Relaxed structures from a DFT study of the Σ55 (756)[11-2] symmetric tilt grain boundary in fcc Al

They can include metastable forms and reference structures, such as a clean host or a free molecule. Learned potentials proposed many of the starting structures, and made any amorphous part.

One form of the boundary (Al144), relaxed in r2SCAN:
144
Lattice="4.8924 0 0 1.6308 17.1041 0 0 0 28.0747" pbc="T T T"
Al 3.651 14.928 0.067
Al 6.106 13.53 0.285
Al 3.679 12.126 0.489
Al 1.242 10.728 0.707
Al 3.687 9.337 0.895
Al 1.223 7.943 1.076
Al 3.663 6.536 1.249
Al 1.218 5.128 1.43
Al 3.664 3.721 1.62
Al 1.233 2.323 1.823
Al 3.679 0.937 2.004
Al 2.851 16.658 2.159
Al 5.281 15.24 2.355
Al 2.839 13.823 2.542
Al 5.306 12.41 2.788
Al 2.884 11.022 3.029
Al 5.315 9.662 3.239
Al 2.858 8.259 3.352
Al 5.286 6.848 3.502
Al 2.834 5.416 3.696
Al 0.397 4.005 3.885
Al 2.876 2.626 4.158
Al 0.414 1.293 4.373
Al 4.486 16.982 4.467
Al 2.043 15.59 4.552
Al 4.444 14.105 4.782
Al 2.06 12.685 5.069
Al 2.021 9.993 5.621
Al 4.483 11.41 5.568
Al 2.014 7.164 5.729
Al 4.463 8.586 5.678
Al 4.49 5.685 5.891
Al 1.963 4.234 6.17
Al 4.464 0.157 6.789
Al 2.013 1.524 6.761
Al 4.435 2.989 6.783
Al 6.114 14.484 6.837
Al 3.656 15.8 6.818
Al 2.852 5.932 7.975
Al 5.287 7.248 7.993
Al 2.833 8.709 8.022
Al 2.805 11.541 8.028
Al 5.275 10.076 8.051
Al 5.225 12.786 8.641
Al 2.859 14.237 8.921
Al 1.201 0.034 9.133
Al 5.276 15.716 9.082
Al 3.652 1.441 9.191
Al 1.221 2.858 9.244
Al 3.691 4.133 9.742
Al 1.182 5.553 10.029
Al 3.674 7.038 10.259
Al 1.224 8.43 10.344
Al 3.676 9.845 10.438
Al 1.245 11.178 10.653
Al 3.659 12.557 10.927
Al 6.096 13.968 11.115
Al 3.655 15.4 11.309
Al 6.119 16.811 11.46
Al 2.053 1.11 11.573
Al 4.515 2.47 11.782
Al 2.044 3.858 12.024
Al 4.47 5.271 12.269
Al 2.02 6.688 12.457
Al 4.482 8.106 12.652
Al 2.048 9.489 12.808
Al 4.494 10.875 12.989
Al 2.033 12.273 13.191
Al 4.479 13.68 13.382
Al 2.032 15.088 13.563
Al 4.485 16.495 13.735
Al 0.425 0.785 13.916
Al 2.873 2.176 14.104
Al 0.417 3.574 14.323
Al 2.844 4.978 14.526
Al 5.281 6.376 14.745
Al 2.836 7.767 14.933
Al 5.3 9.161 15.114
Al 2.861 10.568 15.286
Al 5.306 11.976 15.467
Al 2.86 13.383 15.657
Al 5.291 14.781 15.86
Al 2.844 16.168 16.041
Al 3.672 0.446 16.196
Al 1.242 1.864 16.392
Al 3.684 3.281 16.58
Al 1.217 4.694 16.825
Al 3.639 6.082 17.066
Al 1.208 7.442 17.276
Al 3.666 8.845 17.389
Al 1.237 10.256 17.539
Al 3.689 11.688 17.734
Al 6.126 13.099 17.922
Al 3.647 14.478 18.195
Al 6.109 15.811 18.411
Al 2.038 0.122 18.504
Al 4.48 1.514 18.59
Al 2.08 2.999 18.819
Al 4.463 4.419 19.107
Al 2.041 5.694 19.605
Al 4.502 7.112 19.658
Al 2.06 8.518 19.716
Al 4.509 9.94 19.767
Al 2.033 11.419 19.928
Al 4.56 12.87 20.208
Al 2.088 14.115 20.821
Al 4.51 15.581 20.798
Al 2.06 16.947 20.826
Al 2.867 1.304 20.855
Al 0.409 2.62 20.874
Al 1.236 9.857 22.031
Al 3.671 11.172 22.012
Al 3.719 5.563 22.066
Al 1.248 7.029 22.088
Al 3.69 8.395 22.06
Al 1.299 4.318 22.679
Al 3.664 2.867 22.958
Al 1.247 1.388 23.119
Al 2.871 15.664 23.228
Al 5.322 17.07 23.171
Al 5.302 14.246 23.281
Al 2.832 12.971 23.779
Al 5.341 11.551 24.067
Al 2.849 10.066 24.296
Al 5.299 8.674 24.382
Al 2.847 7.259 24.475
Al 5.278 5.926 24.691
Al 2.865 4.547 24.964
Al 0.427 3.136 25.152
Al 2.868 1.704 25.347
Al 0.404 0.293 25.497
Al 4.47 15.994 25.61
Al 2.009 14.634 25.82
Al 4.479 13.246 26.061
Al 2.053 11.833 26.306
Al 4.504 10.416 26.494
Al 2.041 8.998 26.69
Al 4.475 7.615 26.845
Al 2.029 6.229 27.026
Al 4.49 4.831 27.229
Al 2.044 3.424 27.419
Al 4.491 2.016 27.6
Al 2.039 0.609 27.773
Al 6.098 16.319 27.953

One form of the boundary (Al144), relaxed in r2SCAN:
144
Lattice="4.8924 0 0 1.6308 17.1041 0 0 0 28.0871" pbc="T T T"
Al 2.832 9.181 0.07
Al 5.282 7.781 0.335
Al 2.846 6.384 0.609
Al 5.309 4.984 0.845
Al 2.871 3.588 1.068
Al 0.424 2.197 1.231
Al 2.854 0.802 1.349
Al 2.028 16.508 1.436
Al 4.46 15.104 1.538
Al 2.003 13.694 1.683
Al 4.45 12.287 1.86
Al 2.001 10.881 2.084
Al 4.471 9.483 2.34
Al 2.018 8.086 2.616
Al 4.461 6.688 2.88
Al 2.033 5.28 3.153
Al 4.504 3.887 3.409
Al 2.046 2.522 3.601
Al 4.484 1.118 3.677
Al 3.658 16.826 3.746
Al 6.092 15.418 3.809
Al 3.626 14.007 3.921
Al 6.058 12.577 4.116
Al 3.625 11.181 4.316
Al 1.227 9.802 4.649
Al 3.657 8.477 4.876
Al 1.164 7.002 5.14
Al 3.662 5.588 5.453
Al 3.632 2.872 6.029
Al 1.193 4.293 5.962
Al 3.624 0.034 6.082
Al 1.182 1.454 6.064
Al 5.245 14.306 6.142
Al 2.804 15.72 6.108
Al 2.815 12.863 6.277
Al 5.149 11.409 6.592
Al 2.81 7.445 7.224
Al 5.244 8.736 7.203
Al 2.738 10.257 7.312
Al 2.005 0.083 8.424
Al 4.454 1.522 8.445
Al 6.109 13.056 8.363
Al 3.647 14.366 8.384
Al 6.085 15.815 8.406
Al 2.015 2.938 8.468
Al 4.46 4.382 8.5
Al 1.996 5.679 9.049
Al 4.488 7.13 9.335
Al 2.013 8.588 9.563
Al 4.484 10.012 9.657
Al 2.066 11.288 10.117
Al 4.441 12.704 10.409
Al 2.031 14.172 10.627
Al 4.471 15.574 10.692
Al 2.847 1.277 10.805
Al 2.028 16.992 10.755
Al 0.413 2.687 10.873
Al 2.881 4.035 11.084
Al 5.305 5.423 11.349
Al 2.856 6.826 11.577
Al 5.301 8.248 11.821
Al 2.88 9.616 12.1
Al 5.302 11.008 12.372
Al 2.832 12.42 12.636
Al 5.276 13.831 12.819
Al 2.846 15.251 12.983
Al 5.301 16.648 13.07
Al 1.232 0.945 13.16
Al 3.692 2.333 13.268
Al 1.248 3.722 13.422
Al 3.689 5.122 13.634
Al 1.244 6.527 13.855
Al 3.691 7.923 14.113
Al 1.241 9.323 14.378
Al 3.677 10.72 14.653
Al 1.214 12.12 14.888
Al 3.652 13.517 15.112
Al 6.099 14.907 15.274
Al 3.669 16.302 15.392
Al 4.495 0.596 15.479
Al 2.063 2 15.581
Al 4.521 3.41 15.726
Al 2.074 4.817 15.904
Al 4.522 6.223 16.128
Al 2.053 7.622 16.383
Al 4.506 9.018 16.66
Al 2.062 10.416 16.924
Al 4.49 11.825 17.197
Al 2.019 13.217 17.452
Al 4.477 14.582 17.645
Al 2.04 15.987 17.721
Al 2.865 0.278 17.79
Al 0.431 1.686 17.853
Al 2.897 3.097 17.965
Al 0.466 4.527 18.16
Al 2.898 5.923 18.36
Al 5.296 7.302 18.693
Al 2.866 8.627 18.92
Al 5.359 10.102 19.184
Al 2.862 11.516 19.496
Al 5.33 12.811 20.005
Al 2.891 14.232 20.073
Al 5.342 15.65 20.107
Al 2.9 17.07 20.126
Al 3.719 1.384 20.151
Al 1.279 2.798 20.186
Al 3.708 4.241 20.321
Al 1.374 5.696 20.635
Al 1.28 8.368 21.247
Al 3.713 9.659 21.268
Al 3.785 6.847 21.356
Al 0.438 1.289 22.45
Al 2.877 2.738 22.428
Al 0.414 4.048 22.407
Al 2.063 12.722 22.544
Al 4.509 14.166 22.512
Al 2.07 15.582 22.488
Al 4.518 17.021 22.467
Al 4.527 11.425 23.093
Al 2.035 9.974 23.379
Al 4.51 8.516 23.607
Al 2.04 7.092 23.7
Al 4.457 5.816 24.16
Al 2.083 4.4 24.453
Al 2.052 1.53 24.735
Al 4.493 2.932 24.67
Al 4.496 0.113 24.799
Al 3.676 15.827 24.849
Al 6.11 14.417 24.916
Al 3.643 13.069 25.127
Al 1.218 11.681 25.393
Al 3.668 10.278 25.621
Al 1.222 8.856 25.864
Al 3.643 7.489 26.143
Al 1.221 6.096 26.415
Al 3.691 4.684 26.679
Al 1.247 3.273 26.863
Al 3.677 1.853 27.027
Al 1.223 0.457 27.114
Al 5.291 16.16 27.203
Al 2.832 14.771 27.312
Al 5.276 13.382 27.466
Al 2.835 11.983 27.678
Al 5.28 10.577 27.898

One form of the boundary (Al150), relaxed in r2SCAN:
150
Lattice="4.8924 0 0 1.6308 17.1041 0 0 0 29.1778" pbc="T T T"
Al 4.904 14.16 0.125
Al 2.453 12.752 0.342
Al 4.895 11.353 0.533
Al 2.455 9.976 0.709
Al 4.906 8.608 0.858
Al 2.459 7.238 0.995
Al 4.903 5.851 1.125
Al 2.444 4.448 1.284
Al 4.879 3.028 1.474
Al 2.435 1.613 1.676
Al 4.889 0.192 1.901
Al 4.092 15.884 2.135
Al 1.637 14.474 2.383
Al 4.072 13.071 2.609
Al 1.634 11.666 2.849
Al 4.099 10.284 3.082
Al 1.646 8.93 3.267
Al 1.642 6.16 3.438
Al 4.091 7.544 3.351
Al 4.081 4.761 3.532
Al 1.612 3.34 3.686
Al 4.054 1.899 3.909
Al 1.629 0.486 4.126
Al 5.743 16.208 4.42
Al 3.283 14.861 4.627
Al 5.683 13.396 4.865
Al 3.282 11.986 5.151
Al 5.697 10.697 5.612
Al 3.232 9.296 5.712
Al 0.783 5.084 5.821
Al 3.227 6.497 5.784
Al 0.782 7.898 5.76
Al 3.231 3.677 5.866
Al 0.829 2.193 6.058
Al 3.18 0.721 6.399
Al 4.884 15.115 6.929
Al 2.398 16.614 6.94
Al 2.452 13.797 6.962
Al 4.074 2.497 8.083
Al 1.618 3.791 8.103
Al 4.058 5.24 8.124
Al 1.605 6.602 8.145
Al 4.025 10.897 8.111
Al 4.044 8.037 8.167
Al 1.593 9.434 8.178
Al 1.56 12.13 8.827
Al 4.086 13.582 9.093
Al 1.625 15.042 9.258
Al 4.096 16.485 9.322
Al 4.933 0.657 9.76
Al 2.401 2.093 10.085
Al 4.899 3.594 10.327
Al 2.446 4.993 10.405
Al 4.889 6.407 10.485
Al 2.441 7.783 10.549
Al 4.894 9.185 10.609
Al 2.467 10.509 10.847
Al 4.881 11.885 11.128
Al 2.438 13.285 11.318
Al 4.896 14.712 11.525
Al 2.479 16.086 11.758
Al 3.272 0.383 12.006
Al 0.795 1.812 12.271
Al 3.241 3.246 12.478
Al 0.814 4.685 12.678
Al 3.265 6.074 12.807
Al 0.817 7.461 12.927
Al 3.265 8.822 13.063
Al 5.707 10.191 13.223
Al 3.253 11.574 13.415
Al 5.711 12.977 13.601
Al 3.275 14.377 13.803
Al 5.725 15.789 14.021
Al 1.637 0.1 14.252
Al 4.067 1.524 14.483
Al 1.619 2.944 14.714
Al 4.07 4.352 14.931
Al 1.628 5.751 15.121
Al 4.068 7.128 15.298
Al 1.617 8.496 15.447
Al 4.065 9.866 15.584
Al 1.62 11.253 15.714
Al 4.079 12.656 15.873
Al 1.644 14.076 16.063
Al 4.088 15.491 16.265
Al 1.634 16.912 16.49
Al 2.431 1.22 16.723
Al 4.887 2.63 16.972
Al 2.451 4.033 17.198
Al 4.889 5.438 17.438
Al 2.425 6.82 17.671
Al 4.878 8.174 17.856
Al 2.432 9.56 17.94
Al 4.881 10.944 18.027
Al 2.443 12.343 18.121
Al 4.911 13.764 18.274
Al 2.47 15.205 18.498
Al 4.895 16.618 18.715
Al 0.78 0.896 19.009
Al 3.241 2.243 19.216
Al 0.84 3.708 19.454
Al 3.241 5.118 19.739
Al 0.827 6.408 20.201
Al 3.291 7.808 20.3
Al 5.742 9.206 20.349
Al 3.296 10.607 20.372
Al 5.74 12.021 20.41
Al 3.292 13.427 20.455
Al 5.694 14.911 20.647
Al 3.343 16.383 20.988
Al 4.125 0.491 21.529
Al 1.639 1.99 21.518
Al 4.072 3.307 21.551
Al 2.498 6.207 22.7
Al 4.918 10.502 22.734
Al 2.465 11.864 22.713
Al 4.905 13.313 22.692
Al 2.45 14.607 22.672
Al 4.93 7.671 22.767
Al 2.479 9.067 22.755
Al 4.963 4.974 23.416
Al 2.437 3.522 23.682
Al 4.898 2.062 23.847
Al 2.427 0.619 23.911
Al 1.591 16.447 24.349
Al 4.123 15.011 24.674
Al 1.624 13.51 24.916
Al 4.077 12.111 24.994
Al 4.083 9.322 25.138
Al 1.634 10.697 25.074
Al 1.629 7.919 25.198
Al 4.056 6.596 25.436
Al 1.642 5.219 25.717
Al 4.086 3.819 25.907
Al 1.627 2.392 26.114
Al 4.044 1.018 26.347
Al 3.252 16.721 26.595
Al 5.729 15.292 26.86
Al 3.282 13.858 27.067
Al 5.709 12.419 27.267
Al 3.258 11.031 27.396
Al 5.707 9.643 27.516
Al 3.258 8.282 27.652
Al 0.817 6.913 27.811
Al 3.27 5.53 28.004
Al 0.812 4.127 28.19
Al 3.248 2.727 28.392
Al 0.798 1.315 28.61
Al 4.886 17.004 28.841
Al 2.456 15.58 29.072

The cleaved cell (Al144), relaxed in r2SCAN:
144
Lattice="4.8924 0 0 1.6308 17.1041 0 0 0 41.0747" pbc="T T F"
Al 2.879 6.072 6.809
Al 5.317 7.341 6.962
Al 2.855 8.787 7.169
Al 5.294 10.111 7.328
Al 2.848 11.522 7.492
Al 5.297 12.896 7.671
Al 2.857 14.285 7.857
Al 5.304 15.681 8.038
Al 2.857 17.066 8.21
Al 3.666 1.349 8.395
Al 1.214 2.732 8.582
Al 3.655 4.14 8.65
Al 1.188 5.528 8.963
Al 3.648 6.989 9.261
Al 1.187 8.386 9.448
Al 3.637 9.792 9.645
Al 1.2 11.176 9.806
Al 3.66 12.585 9.979
Al 6.113 13.978 10.162
Al 3.672 15.382 10.348
Al 6.115 16.775 10.528
Al 2.035 1.065 10.712
Al 4.478 2.472 10.891
Al 2.038 3.87 11.069
Al 4.461 5.253 11.281
Al 2 6.66 11.491
Al 4.455 8.069 11.729
Al 2.017 9.474 11.918
Al 4.478 10.874 12.096
Al 2.039 12.282 12.264
Al 4.492 13.687 12.451
Al 2.045 15.088 12.635
Al 4.485 16.481 12.825
Al 0.409 0.775 13.007
Al 2.853 2.176 13.198
Al 0.411 3.577 13.393
Al 2.841 4.979 13.591
Al 5.27 6.365 13.812
Al 2.821 7.753 14.015
Al 5.281 9.149 14.203
Al 2.855 10.565 14.378
Al 5.307 11.979 14.562
Al 2.867 13.391 14.748
Al 5.299 14.788 14.947
Al 2.846 16.176 15.134
Al 3.67 0.455 15.288
Al 1.238 1.873 15.477
Al 3.687 3.288 15.665
Al 1.224 4.696 15.909
Al 3.641 6.085 16.16
Al 1.207 7.445 16.372
Al 3.662 8.851 16.486
Al 1.241 10.262 16.634
Al 3.694 11.698 16.831
Al 6.135 13.113 17.021
Al 3.655 14.493 17.293
Al 6.115 15.832 17.505
Al 2.04 0.142 17.599
Al 4.485 1.532 17.684
Al 2.087 3.006 17.914
Al 4.47 4.425 18.199
Al 2.045 5.703 18.702
Al 4.502 7.121 18.756
Al 2.062 8.529 18.812
Al 4.516 9.947 18.86
Al 2.038 11.433 19.022
Al 4.563 12.885 19.302
Al 2.089 14.144 19.883
Al 4.513 15.6 19.884
Al 2.064 16.964 19.921
Al 2.873 1.321 19.952
Al 0.419 2.627 19.972
Al 1.242 9.873 21.123
Al 3.681 11.179 21.103
Al 3.72 5.592 21.191
Al 1.252 7.048 21.191
Al 3.695 8.412 21.154
Al 1.302 4.333 21.773
Al 3.668 2.881 22.053
Al 1.254 1.395 22.215
Al 2.872 15.673 22.319
Al 5.323 17.081 22.263
Al 5.306 14.255 22.373
Al 2.839 12.977 22.875
Al 5.349 11.558 23.161
Al 2.854 10.084 23.391
Al 5.302 8.694 23.476
Al 2.853 7.28 23.569
Al 5.286 5.941 23.782
Al 2.873 4.561 24.054
Al 0.432 3.146 24.244
Al 2.872 1.71 24.441
Al 0.401 0.299 24.589
Al 4.469 15.997 24.702
Al 2.01 14.637 24.915
Al 4.485 13.248 25.166
Al 2.056 11.84 25.41
Al 4.5 10.425 25.597
Al 2.039 9.007 25.787
Al 4.477 7.624 25.941
Al 2.038 6.236 26.128
Al 4.498 4.838 26.327
Al 2.046 3.427 26.513
Al 4.486 2.013 26.696
Al 2.02 0.597 26.872
Al 6.082 16.305 27.059
Al 3.639 14.918 27.262
Al 6.103 13.531 27.484
Al 3.673 12.129 27.682
Al 1.223 10.728 27.877
Al 3.671 9.327 28.068
Al 1.223 7.929 28.25
Al 3.675 6.536 28.44
Al 1.23 5.135 28.624
Al 3.67 3.73 28.811
Al 1.217 2.322 28.979
Al 3.648 0.922 29.157
Al 2.824 16.621 29.346
Al 5.261 15.213 29.584
Al 2.831 13.805 29.793
Al 5.3 12.422 30.006
Al 2.847 11.024 30.184
Al 5.296 9.617 30.362
Al 2.854 8.223 30.547
Al 5.303 6.83 30.727
Al 2.851 5.426 30.913
Al 0.398 4.032 31.096
Al 2.831 2.624 31.269
Al 0.375 1.24 31.429
Al 4.449 16.938 31.626
Al 2.017 15.541 31.814
Al 4.45 14.08 32.111
Al 2.024 12.692 32.425
Al 4.476 11.284 32.492
Al 2.035 9.901 32.68
Al 4.488 8.514 32.865
Al 2.042 7.129 33.037
Al 4.487 5.733 33.218
Al 2.035 4.344 33.404
Al 4.479 2.97 33.583
Al 2.033 1.559 33.747
Al 4.485 0.235 33.906
Al 3.686 15.893 34.113
Al 6.141 14.624 34.265

The cleaved cell (Al144), relaxed in r2SCAN:
144
Lattice="4.8924 0 0 1.6308 17.1041 0 0 0 41.0747" pbc="T T F"
Al 4.601 14.742 6.715
Al 2.14 16.045 6.876
Al 2.947 0.35 7.076
Al 0.481 1.712 7.266
Al 2.901 3.106 7.44
Al 2.891 5.845 7.808
Al 5.344 7.219 7.979
Al 2.899 8.646 8.15
Al 5.338 9.997 8.315
Al 2.89 11.413 8.494
Al 5.337 12.803 8.55
Al 2.879 14.221 8.863
Al 5.341 15.671 9.168
Al 2.87 17.081 9.36
Al 3.692 1.388 9.554
Al 1.236 2.781 9.709
Al 3.713 4.165 9.911
Al 1.238 5.529 10.067
Al 3.693 6.937 10.275
Al 1.242 8.327 10.456
Al 3.698 9.734 10.645
Al 1.263 11.128 10.796
Al 3.729 12.536 10.961
Al 6.157 13.919 11.163
Al 3.701 15.333 11.384
Al 6.145 16.747 11.622
Al 2.063 1.059 11.81
Al 4.52 2.452 12.019
Al 2.082 3.858 12.2
Al 4.521 5.258 12.396
Al 2.069 6.647 12.549
Al 4.523 8.05 12.754
Al 2.084 9.446 12.93
Al 4.538 10.847 13.105
Al 2.101 12.252 13.277
Al 4.539 13.653 13.474
Al 2.081 15.043 13.679
Al 4.517 16.439 13.895
Al 0.447 0.736 14.101
Al 2.898 2.137 14.294
Al 0.452 3.545 14.499
Al 2.893 4.958 14.677
Al 5.332 6.351 14.875
Al 2.883 7.739 15.056
Al 5.35 9.133 15.221
Al 2.915 10.537 15.392
Al 5.368 11.948 15.577
Al 2.924 13.354 15.776
Al 5.348 14.747 15.991
Al 2.894 16.132 16.201
Al 3.716 0.411 16.37
Al 1.289 1.837 16.568
Al 3.731 3.264 16.751
Al 1.274 4.678 16.991
Al 3.691 6.066 17.222
Al 1.262 7.43 17.416
Al 3.718 8.831 17.518
Al 1.295 10.237 17.659
Al 3.749 11.667 17.855
Al 1.296 13.076 18.039
Al 3.701 14.453 18.341
Al 6.167 15.78 18.573
Al 2.095 0.096 18.67
Al 4.535 1.49 18.756
Al 2.135 2.979 18.988
Al 4.515 4.403 19.276
Al 2.093 5.683 19.766
Al 4.549 7.107 19.792
Al 2.108 8.512 19.848
Al 4.562 9.938 19.898
Al 2.097 11.414 20.044
Al 4.647 12.866 20.329
Al 2.932 1.29 21.016
Al 0.475 2.595 21.031
Al 4.588 15.563 20.974
Al 2.131 16.924 20.992
Al 2.177 14.075 21.058
Al 3.721 11.197 22.137
Al 3.773 5.593 22.247
Al 1.302 7.048 22.232
Al 3.745 8.414 22.19
Al 1.287 9.88 22.154
Al 1.353 4.328 22.816
Al 3.73 2.888 23.108
Al 1.321 1.408 23.284
Al 5.395 17.102 23.333
Al 2.949 15.7 23.405
Al 5.376 14.293 23.479
Al 2.904 13.004 23.908
Al 5.405 11.582 24.185
Al 2.903 10.095 24.416
Al 5.346 8.7 24.503
Al 2.894 7.279 24.6
Al 5.327 5.94 24.818
Al 2.916 4.563 25.115
Al 0.488 3.159 25.314
Al 2.934 1.738 25.518
Al 0.471 0.33 25.672
Al 4.542 16.032 25.779
Al 2.083 14.66 25.971
Al 4.545 13.272 26.204
Al 2.115 11.861 26.435
Al 4.554 10.443 26.612
Al 2.087 9.014 26.809
Al 4.518 7.628 26.962
Al 2.075 6.241 27.165
Al 4.542 4.843 27.39
Al 2.1 3.447 27.599
Al 4.548 2.041 27.787
Al 2.091 0.636 27.959
Al 6.161 16.346 28.134
Al 3.727 14.957 28.305
Al 6.183 13.562 28.508
Al 3.745 12.16 28.701
Al 1.287 10.752 28.899
Al 3.725 9.349 29.076
Al 1.26 7.949 29.265
Al 3.71 6.546 29.461
Al 1.259 5.133 29.697
Al 3.72 3.725 29.903
Al 1.294 2.335 30.101
Al 3.725 0.937 30.268
Al 2.908 16.641 30.432
Al 5.352 15.251 30.615
Al 2.914 13.859 30.795
Al 5.358 12.459 30.992
Al 2.909 11.066 31.179
Al 5.344 9.657 31.367
Al 2.896 8.277 31.532
Al 5.346 6.866 31.735
Al 2.914 5.467 31.918
Al 0.451 3.997 32.217
Al 2.908 2.608 32.522
Al 0.46 1.202 32.578
Al 4.534 16.925 32.756
Al 2.089 15.536 32.93
Al 4.54 14.16 33.115
Al 2.1 12.768 33.307
Al 4.545 11.384 33.492
Al 2.102 10.014 33.675
Al 4.556 8.606 33.848
Al 2.117 7.28 34.007
Al 4.581 5.829 34.208
Al 2.146 4.557 34.36
